Relaxed surfaces of Nb12C8Se8K (P63/mmc)

Miller indices refer to the conventional cell with roughly a = 6.5 Å, c = 28.3 Å. A slab's termination, or an adsorbate's site, needn't be the most stable one. Unless it was free, the lattice is the bulk crystal's, which may come from another functional.

A (0001) slab (16 C, 2 K, 24 Nb and 16 Se atoms), relaxed in r2SCAN with the first 41 atoms held:
58
Lattice="6.4925 0 0 -3.2463 5.6227 0 0 0 41.1178" pbc="T T F"
Nb 0 0 12.109
Nb 3.246 0 12.109
Nb -1.623 2.811 12.109
Nb 1.623 2.811 12.109
C 1.623 0.937 13.394
C 4.869 0.937 13.394
C 0 3.748 13.391
C 3.246 3.749 13.394
Nb 0 1.881 14.617
Nb 3.246 1.874 14.617
Nb -1.618 4.682 14.617
Nb 1.618 4.682 14.617
Se 1.616 0.933 16.425
Se 4.876 0.933 16.425
Se 0 3.748 16.439
Se 3.246 3.757 16.425
K 3.246 1.874 19.186
Se 1.616 0.933 21.946
Se 4.876 0.933 21.946
Se 0 3.748 21.932
Se 3.246 3.757 21.946
Nb 0 1.881 23.755
Nb 3.246 1.874 23.755
Nb -1.618 4.682 23.755
Nb 1.618 4.682 23.755
C 1.623 0.937 24.977
C 4.869 0.937 24.977
C 0 3.748 24.98
C 3.246 3.749 24.977
Nb 0 0 26.262
Nb 3.246 0 26.262
Nb -1.623 2.811 26.262
Nb 1.623 2.811 26.262
C 0 1.874 27.546
C 3.246 1.874 27.544
C -1.623 4.686 27.546
C 1.623 4.686 27.546
Nb 1.629 0.94 28.769
Nb 4.864 0.94 28.769
Nb 0 3.748 28.769
Nb 3.246 3.742 28.769
Se 0 1.874 7.79
Se 3.246 1.874 7.79
Se -1.623 4.686 7.79
Se 1.623 4.686 7.79
Nb 1.623 0.937 9.606
Nb 4.869 0.937 9.606
Nb 0 3.748 9.605
Nb 3.246 3.748 9.606
C 0 1.874 10.832
C 3.246 1.874 10.832
C -1.623 4.686 10.832
C 1.623 4.686 10.832
Se 0 1.853 30.571
Se 3.246 1.874 30.6
Se -1.642 4.696 30.571
Se 1.642 4.696 30.571
K 0 3.748 32.981

A (0001) slab (32 C, 4 K, 48 Nb and 32 Se atoms), relaxed in r2SCAN:
116
Lattice="6.4925 0 0 0 11.2454 0 0 0 43.8645" pbc="T T F"
K 0 7.502 8.084
Se 1.626 0.942 10.53
Se 4.867 0.942 10.53
Se 0 3.744 10.529
Se 3.246 3.737 10.534
Se 1.642 6.544 10.544
Se 4.85 6.544 10.544
Se 0 9.401 10.542
Se 3.246 9.375 10.519
Nb 0 1.871 12.345
Nb 3.246 1.869 12.347
Nb 0 7.501 12.341
Nb 3.246 7.51 12.348
Nb 1.633 10.313 12.344
Nb 4.859 10.313 12.344
Nb 1.623 4.674 12.35
Nb 4.87 4.674 12.35
C 1.622 0.935 13.574
C 4.871 0.935 13.574
C 0 3.747 13.574
C 3.246 3.748 13.575
C 1.622 6.562 13.566
C 4.871 6.562 13.566
C 0 9.37 13.565
C 3.246 9.371 13.569
Nb 3.246 0 14.857
Nb 1.622 2.81 14.855
Nb 4.871 2.81 14.855
Nb 0 5.623 14.85
Nb 3.246 5.624 14.855
Nb 1.621 8.434 14.852
Nb 4.871 8.434 14.852
Nb 0 11.244 14.855
C 0 1.873 16.139
C 3.246 1.873 16.137
C 1.624 4.687 16.138
C 4.869 4.687 16.138
C 0 7.498 16.133
C 3.246 7.498 16.138
C 1.622 10.309 16.14
C 4.87 10.309 16.14
Nb 1.629 0.942 17.363
Nb 4.863 0.942 17.363
Nb 0 3.749 17.362
Nb 3.246 3.741 17.362
Nb 1.616 6.563 17.361
Nb 4.876 6.563 17.361
Nb 0 9.365 17.361
Nb 3.246 9.372 17.36
Se 0 1.868 19.171
Se 3.246 1.875 19.186
Se 1.629 4.69 19.17
Se 4.863 4.69 19.17
Se 0 7.497 19.183
Se 3.246 7.489 19.169
Se 1.617 10.312 19.171
Se 4.876 10.312 19.171
K 0 3.748 21.932
K 3.246 9.371 21.932
Se 0 1.867 24.696
Se 3.246 1.874 24.682
Se 1.629 4.689 24.694
Se 4.863 4.689 24.694
Se 0 7.498 24.679
Se 3.246 7.491 24.693
Se 1.617 10.312 24.695
Se 4.876 10.312 24.695
Nb 1.63 0.94 26.504
Nb 4.863 0.94 26.504
Nb 0 3.749 26.505
Nb 3.246 3.742 26.504
Nb 1.617 6.565 26.502
Nb 4.875 6.565 26.502
Nb 0 9.364 26.502
Nb 3.246 9.372 26.503
C 0 1.875 27.727
C 3.246 1.876 27.731
C 1.624 4.686 27.725
C 4.869 4.686 27.725
C 0 7.496 27.727
C 3.246 7.496 27.725
C 1.622 10.31 27.727
C 4.87 10.31 27.727
Nb 0 0.002 29.01
Nb 3.246 0 29.014
Nb 1.625 2.812 29.012
Nb 4.868 2.812 29.012
Nb 0 5.623 29.008
Nb 3.246 5.621 29.009
Nb 1.625 8.433 29.01
Nb 4.868 8.433 29.01
C 1.625 0.939 30.299
C 4.868 0.939 30.299
C 0 3.748 30.296
C 3.246 3.748 30.3
C 1.624 6.558 30.29
C 4.868 6.558 30.29
C 0 9.37 30.29
C 3.246 9.369 30.29
Nb 0 1.887 31.516
Nb 3.246 1.878 31.524
Nb 1.613 4.69 31.52
Nb 4.879 4.69 31.52
Nb 0 7.491 31.517
Nb 3.246 7.494 31.519
Nb 1.624 10.296 31.514
Nb 4.869 10.296 31.514
Se 1.604 0.922 33.32
Se 4.888 0.922 33.32
Se 0 3.752 33.346
Se 3.246 3.778 33.323
Se 1.621 6.565 33.335
Se 4.872 6.565 33.335
Se 0 9.36 33.331
Se 3.246 9.366 33.335
K 3.246 1.879 35.78

A (0001) slab with O added as an adsorbate (32 C, 4 K, 48 Nb, 1 O and 32 Se atoms), relaxed in r2SCAN with the first 107 atoms held:
117
Lattice="6.4925 0 0 0 11.2454 0 0 0 43.8645" pbc="T T F"
K 0 7.502 6.834
Se 1.626 0.942 9.28
Se 4.867 0.942 9.28
Se 0 3.744 9.279
Se 3.246 3.737 9.284
Se 1.642 6.544 9.294
Se 4.85 6.544 9.294
Se 0 9.401 9.292
Se 3.246 9.375 9.269
Nb 0 1.871 11.095
Nb 3.246 1.869 11.097
Nb 1.623 4.674 11.1
Nb 4.87 4.674 11.1
Nb 0 7.501 11.091
Nb 3.246 7.51 11.098
Nb 1.633 10.313 11.094
Nb 4.859 10.313 11.094
C 1.622 0.935 12.324
C 4.871 0.935 12.324
C 0 3.747 12.324
C 3.246 3.748 12.325
C 1.622 6.562 12.316
C 4.871 6.562 12.316
C 0 9.37 12.315
C 3.246 9.371 12.319
Nb 3.246 0 13.607
Nb 1.622 2.81 13.605
Nb 4.871 2.81 13.605
Nb 0 5.623 13.6
Nb 3.246 5.624 13.605
Nb 1.621 8.434 13.602
Nb 4.871 8.434 13.602
Nb 0 11.244 13.605
C 0 1.873 14.889
C 3.246 1.873 14.887
C 1.624 4.687 14.888
C 4.869 4.687 14.888
C 0 7.498 14.883
C 3.246 7.497 14.888
C 1.622 10.309 14.89
C 4.87 10.309 14.89
Nb 1.629 0.942 16.113
Nb 4.863 0.942 16.113
Nb 0 3.749 16.112
Nb 3.246 3.741 16.112
Nb 1.616 6.563 16.111
Nb 4.876 6.563 16.111
Nb 0 9.365 16.111
Nb 3.246 9.372 16.11
Se 0 1.868 17.921
Se 3.246 1.875 17.936
Se 1.629 4.69 17.92
Se 4.863 4.69 17.92
Se 0 7.497 17.933
Se 3.246 7.489 17.919
Se 1.617 10.312 17.921
Se 4.876 10.312 17.921
K 0 3.748 20.682
K 3.246 9.371 20.682
Se 0 1.867 23.446
Se 3.246 1.874 23.431
Se 1.629 4.689 23.444
Se 4.863 4.689 23.444
Se 0 7.498 23.429
Se 3.246 7.491 23.443
Se 1.617 10.312 23.445
Se 4.876 10.312 23.445
Nb 1.63 0.94 25.254
Nb 4.863 0.94 25.254
Nb 0 3.749 25.255
Nb 3.246 3.742 25.254
Nb 1.617 6.565 25.252
Nb 4.875 6.565 25.252
Nb 0 9.364 25.252
Nb 3.246 9.372 25.253
C 0 1.875 26.477
C 3.246 1.876 26.481
C 1.624 4.686 26.475
C 4.869 4.686 26.475
C 0 7.496 26.477
C 3.246 7.496 26.475
C 1.622 10.31 26.477
C 4.87 10.31 26.477
Nb 0 0.002 27.76
Nb 3.246 0 27.764
Nb 1.625 2.812 27.762
Nb 4.868 2.812 27.762
Nb 0 5.623 27.758
Nb 3.246 5.621 27.759
Nb 1.625 8.433 27.76
Nb 4.868 8.433 27.76
C 1.625 0.939 29.049
C 4.868 0.939 29.049
C 0 3.748 29.046
C 3.246 3.748 29.05
C 1.624 6.558 29.04
C 4.868 6.558 29.04
C 0 9.37 29.04
C 3.246 9.369 29.04
Nb 0 1.887 30.266
Nb 3.246 1.878 30.274
Nb 1.613 4.69 30.27
Nb 4.879 4.69 30.27
Nb 0 7.491 30.267
Nb 3.246 7.494 30.269
Nb 1.624 10.296 30.264
Nb 4.869 10.296 30.264
Se 1.613 0.935 31.986
Se 4.885 0.917 32.07
Se 3.243 3.771 32.078
Se 6.491 3.755 32.096
Se 1.621 6.565 32.085
Se 4.871 6.566 32.085
Se 3.248 9.366 32.087
Se 6.491 9.362 32.084
O 1.615 0.983 33.673
K 3.627 1.987 34.746

A (0001) slab with O added as an adsorbate (32 C, 4 K, 48 Nb, 1 O and 32 Se atoms), relaxed in r2SCAN with the first 107 atoms held:
117
Lattice="6.4925 0 0 0 11.2454 0 0 0 43.8645" pbc="T T F"
K 0 7.502 6.834
Se 1.626 0.942 9.28
Se 4.867 0.942 9.28
Se 0 3.744 9.279
Se 3.246 3.737 9.284
Se 1.642 6.544 9.294
Se 4.85 6.544 9.294
Se 0 9.401 9.292
Se 3.246 9.375 9.269
Nb 0 1.871 11.095
Nb 3.246 1.869 11.097
Nb 1.623 4.674 11.1
Nb 4.87 4.674 11.1
Nb 0 7.501 11.091
Nb 3.246 7.51 11.098
Nb 1.633 10.313 11.094
Nb 4.859 10.313 11.094
C 1.622 0.935 12.324
C 4.871 0.935 12.324
C 0 3.747 12.324
C 3.246 3.748 12.325
C 1.622 6.562 12.316
C 4.871 6.562 12.316
C 0 9.37 12.315
C 3.246 9.371 12.319
Nb 3.246 0 13.607
Nb 1.622 2.81 13.605
Nb 4.871 2.81 13.605
Nb 0 5.623 13.6
Nb 3.246 5.624 13.605
Nb 1.621 8.434 13.602
Nb 4.871 8.434 13.602
Nb 0 11.244 13.605
C 0 1.873 14.889
C 3.246 1.873 14.887
C 1.624 4.687 14.888
C 4.869 4.687 14.888
C 0 7.498 14.883
C 3.246 7.497 14.888
C 1.622 10.309 14.89
C 4.87 10.309 14.89
Nb 1.629 0.942 16.113
Nb 4.863 0.942 16.113
Nb 0 3.749 16.112
Nb 3.246 3.741 16.112
Nb 1.616 6.563 16.111
Nb 4.876 6.563 16.111
Nb 0 9.365 16.111
Nb 3.246 9.372 16.11
Se 0 1.868 17.921
Se 3.246 1.875 17.936
Se 1.629 4.69 17.92
Se 4.863 4.69 17.92
Se 0 7.497 17.933
Se 3.246 7.489 17.919
Se 1.617 10.312 17.921
Se 4.876 10.312 17.921
K 0 3.748 20.682
K 3.246 9.371 20.682
Se 0 1.867 23.446
Se 3.246 1.874 23.431
Se 1.629 4.689 23.444
Se 4.863 4.689 23.444
Se 0 7.498 23.429
Se 3.246 7.491 23.443
Se 1.617 10.312 23.445
Se 4.876 10.312 23.445
Nb 1.63 0.94 25.254
Nb 4.863 0.94 25.254
Nb 0 3.749 25.255
Nb 3.246 3.742 25.254
Nb 1.617 6.565 25.252
Nb 4.875 6.565 25.252
Nb 0 9.364 25.252
Nb 3.246 9.372 25.253
C 0 1.875 26.477
C 3.246 1.876 26.481
C 1.624 4.686 26.475
C 4.869 4.686 26.475
C 0 7.496 26.477
C 3.246 7.496 26.475
C 1.622 10.31 26.477
C 4.87 10.31 26.477
Nb 0 0.002 27.76
Nb 3.246 0 27.764
Nb 1.625 2.812 27.762
Nb 4.868 2.812 27.762
Nb 0 5.623 27.758
Nb 3.246 5.621 27.759
Nb 1.625 8.433 27.76
Nb 4.868 8.433 27.76
C 1.625 0.939 29.049
C 4.868 0.939 29.049
C 0 3.748 29.046
C 3.246 3.748 29.05
C 1.624 6.558 29.04
C 4.868 6.558 29.04
C 0 9.37 29.04
C 3.246 9.369 29.04
Nb 0 1.887 30.266
Nb 3.246 1.878 30.274
Nb 1.613 4.69 30.27
Nb 4.879 4.69 30.27
Nb 0 7.491 30.267
Nb 3.246 7.494 30.269
Nb 1.624 10.296 30.264
Nb 4.869 10.296 30.264
Se 0 3.729 32.022
Se 1.617 0.927 32.08
Se 4.876 0.927 32.08
Se 3.246 3.788 32.058
Se 1.618 6.57 32.088
Se 4.875 6.57 32.088
Se 0 9.364 32.081
Se 3.246 9.368 32.084
O 0 3.579 33.697
K 3.246 2.217 34.631

A (0001) slab (32 C, 4 K, 48 Nb and 32 Se atoms), relaxed in r2SCAN with the first 107 atoms held:
116
Lattice="6.4925 0 0 0 11.2454 0 0 0 43.8645" pbc="T T F"
K 0 7.502 6.834
Se 1.626 0.942 9.28
Se 4.867 0.942 9.28
Se 0 3.744 9.279
Se 3.246 3.737 9.284
Se 1.642 6.544 9.294
Se 4.85 6.544 9.294
Se 0 9.401 9.292
Se 3.246 9.375 9.269
Nb 0 1.871 11.095
Nb 3.246 1.869 11.097
Nb 1.623 4.674 11.1
Nb 4.87 4.674 11.1
Nb 0 7.501 11.091
Nb 3.246 7.51 11.098
Nb 1.633 10.313 11.094
Nb 4.859 10.313 11.094
C 1.622 0.935 12.324
C 4.871 0.935 12.324
C 0 3.747 12.324
C 3.246 3.748 12.325
C 1.622 6.562 12.316
C 4.871 6.562 12.316
C 0 9.37 12.315
C 3.246 9.371 12.319
Nb 3.246 0 13.607
Nb 1.622 2.81 13.605
Nb 4.871 2.81 13.605
Nb 0 5.623 13.6
Nb 3.246 5.624 13.605
Nb 1.621 8.434 13.602
Nb 4.871 8.434 13.602
Nb 0 11.244 13.605
C 0 1.873 14.889
C 3.246 1.873 14.887
C 1.624 4.687 14.888
C 4.869 4.687 14.888
C 0 7.498 14.883
C 3.246 7.497 14.888
C 1.622 10.309 14.89
C 4.87 10.309 14.89
Nb 1.629 0.942 16.113
Nb 4.863 0.942 16.113
Nb 0 3.749 16.112
Nb 3.246 3.741 16.112
Nb 1.616 6.563 16.111
Nb 4.876 6.563 16.111
Nb 0 9.365 16.111
Nb 3.246 9.372 16.11
Se 0 1.868 17.921
Se 3.246 1.875 17.936
Se 1.629 4.69 17.92
Se 4.863 4.69 17.92
Se 0 7.497 17.933
Se 3.246 7.489 17.919
Se 1.617 10.312 17.921
Se 4.876 10.312 17.921
K 0 3.748 20.682
K 3.246 9.371 20.682
Se 0 1.867 23.446
Se 3.246 1.874 23.431
Se 1.629 4.689 23.444
Se 4.863 4.689 23.444
Se 0 7.498 23.429
Se 3.246 7.491 23.443
Se 1.617 10.312 23.445
Se 4.876 10.312 23.445
Nb 1.63 0.94 25.254
Nb 4.863 0.94 25.254
Nb 0 3.749 25.255
Nb 3.246 3.742 25.254
Nb 1.617 6.565 25.252
Nb 4.875 6.565 25.252
Nb 0 9.364 25.252
Nb 3.246 9.372 25.253
C 0 1.875 26.477
C 3.246 1.876 26.481
C 1.624 4.686 26.475
C 4.869 4.686 26.475
C 0 7.496 26.477
C 3.246 7.496 26.475
C 1.622 10.31 26.477
C 4.87 10.31 26.477
Nb 0 0.002 27.76
Nb 3.246 0 27.764
Nb 1.625 2.812 27.762
Nb 4.868 2.812 27.762
Nb 0 5.623 27.758
Nb 3.246 5.621 27.759
Nb 1.625 8.433 27.76
Nb 4.868 8.433 27.76
C 1.625 0.939 29.049
C 4.868 0.939 29.049
C 0 3.748 29.046
C 3.246 3.748 29.05
C 1.624 6.558 29.04
C 4.868 6.558 29.04
C 0 9.37 29.04
C 3.246 9.369 29.04
Nb 0 1.887 30.266
Nb 3.246 1.878 30.274
Nb 1.613 4.69 30.27
Nb 4.879 4.69 30.27
Nb 0 7.491 30.267
Nb 3.246 7.494 30.269
Nb 1.624 10.296 30.264
Nb 4.869 10.296 30.264
Se 1.604 0.923 32.071
Se 4.889 0.923 32.07
Se 0 3.754 32.096
Se 3.246 3.78 32.072
Se 1.621 6.567 32.084
Se 4.872 6.567 32.084
Se 0 9.362 32.081
Se 3.246 9.368 32.085
K 3.256 1.887 34.533
